Relaxed structures: Cu(111) on HfSiO4(101) (zircon structure)

The metal film is strained to fit the substrate, and the learned potential PET-MAD placed it. DFT then relaxed the substrate's upper half and the film's two nearest planes, with the rest of the film rigid.

The substrate's slab alone (12 Hf, 48 O and 12 Si atoms), relaxed in r2SCAN+rVV10:
72
Lattice="-7.1299 5.2779 0 -2.2955 -10.5557 0 0 0 26.7415" pbc="T T F"
O -6.042 -7.359 5.501
O -4.492 -5.266 5.5
O -7.653 -2.081 5.501
O -2.135 -2.081 5.501
O -6.104 0.012 5.5
O -0.586 0.012 5.5
Hf -8.638 -3.817 5.626
Hf -3.12 -3.817 5.626
Hf -4.731 1.461 5.626
O -3.131 -7.894 5.895
O -4.743 -2.616 5.895
O -6.354 2.662 5.895
Si -5.741 -5.962 6.246
Si -7.352 -0.684 6.246
Si -1.834 -0.684 6.246
O -7.083 -4.969 6.289
O -1.564 -4.969 6.289
O -3.176 0.309 6.289
Si -3.075 -7.935 7.476
Si -4.687 -2.658 7.476
Si -6.298 2.62 7.476
O -8.87 -3.647 7.64
O -3.351 -3.647 7.64
O -4.963 1.631 7.64
O -5.623 -6.049 7.919
O -7.235 -0.771 7.919
O -1.716 -0.771 7.919
O -4.344 -8.517 8.279
O -2.89 -6.553 8.279
O -5.956 -3.239 8.279
O -4.501 -1.275 8.279
O -7.567 2.039 8.279
O -6.113 4.003 8.279
Hf -7.362 -4.763 8.593
Hf -1.843 -4.763 8.593
Hf -3.455 0.515 8.593
Hf -4.689 -6.741 9.654
Hf -6.3 -1.464 9.654
Hf -0.782 -1.464 9.654
O -9.126 -4.979 9.977
O -3.607 -4.979 9.977
O -7.67 -3.013 9.977
O -2.152 -3.013 9.977
O -5.219 0.299 9.977
O -3.763 2.265 9.977
O -6.393 -5.48 10.364
O -8.004 -0.203 10.364
O -2.486 -0.203 10.364
O -3.158 -7.875 10.62
O -4.769 -2.597 10.62
O -6.381 2.681 10.62
Si -8.95 -3.587 10.771
Si -3.432 -3.587 10.771
Si -5.043 1.691 10.771
O -4.939 -6.557 11.986
Si -6.274 -5.568 12.047
O -6.55 -1.279 11.986
O -1.032 -1.279 11.986
Si -7.886 -0.29 12.047
Si -2.367 -0.29 12.047
O -8.887 -3.634 12.353
O -3.369 -3.634 12.353
O -4.98 1.644 12.353
Hf -3.379 -7.712 12.629
Hf -4.99 -2.434 12.629
Hf -6.601 2.844 12.629
O -7.526 -6.262 12.782
O -2.008 -6.262 12.782
O -5.976 -4.168 12.782
O -3.619 -0.984 12.782
O -7.587 1.11 12.782
O -2.069 1.109 12.782

The strained film alone (64 Cu atoms), relaxed in r2SCAN+rVV10:
64
Lattice="-7.1299 5.2779 0 -2.2955 -10.5557 0 0 0 26.7415" pbc="T T F"
Cu -2.995 -9.013 14.969
Cu -1.53 -7.033 14.969
Cu -4.045 -6.704 14.969
Cu -6.56 -6.374 14.969
Cu -2.58 -4.724 14.969
Cu -5.095 -4.395 14.969
Cu -7.61 -4.065 14.969
Cu -1.115 -2.745 14.969
Cu -3.63 -2.415 14.969
Cu -6.145 -2.085 14.969
Cu -2.165 -0.436 14.969
Cu -4.68 -0.106 14.969
Cu -7.195 0.224 14.969
Cu -3.215 1.873 14.969
Cu -5.73 2.203 14.969
Cu -6.78 4.512 14.969
Cu -2.89 -7.559 17.01
Cu -5.405 -7.229 17.01
Cu -1.425 -5.58 17.01
Cu -3.94 -5.25 17.01
Cu -6.455 -4.92 17.01
Cu -8.97 -4.59 17.01
Cu -2.475 -3.271 17.01
Cu -4.99 -2.941 17.01
Cu -7.505 -2.611 17.01
Cu -1.01 -1.292 17.01
Cu -3.525 -0.962 17.01
Cu -6.04 -0.632 17.01
Cu -2.06 1.017 17.01
Cu -4.575 1.347 17.01
Cu -7.09 1.677 17.01
Cu -5.625 3.656 17.01
Cu -4.248 -8.087 19.064
Cu -2.782 -6.108 19.064
Cu -5.297 -5.778 19.064
Cu -7.812 -5.448 19.064
Cu -1.317 -4.129 19.064
Cu -3.832 -3.799 19.064
Cu -6.347 -3.469 19.064
Cu -8.862 -3.139 19.064
Cu -2.367 -1.82 19.064
Cu -4.882 -1.49 19.064
Cu -7.397 -1.16 19.064
Cu -0.902 0.16 19.064
Cu -3.417 0.49 19.064
Cu -5.932 0.819 19.064
Cu -4.467 2.799 19.064
Cu -6.982 3.129 19.064
Cu -3.059 -8.967 21.12
Cu -1.594 -6.987 21.12
Cu -4.109 -6.658 21.12
Cu -6.624 -6.328 21.12
Cu -2.644 -4.678 21.12
Cu -5.159 -4.348 21.12
Cu -7.674 -4.019 21.12
Cu -1.179 -2.699 21.12
Cu -3.694 -2.369 21.12
Cu -6.209 -2.039 21.12
Cu -2.229 -0.39 21.12
Cu -4.744 -0.06 21.12
Cu -7.259 0.27 21.12
Cu -3.279 1.919 21.12
Cu -5.794 2.249 21.12
Cu -6.844 4.558 21.12
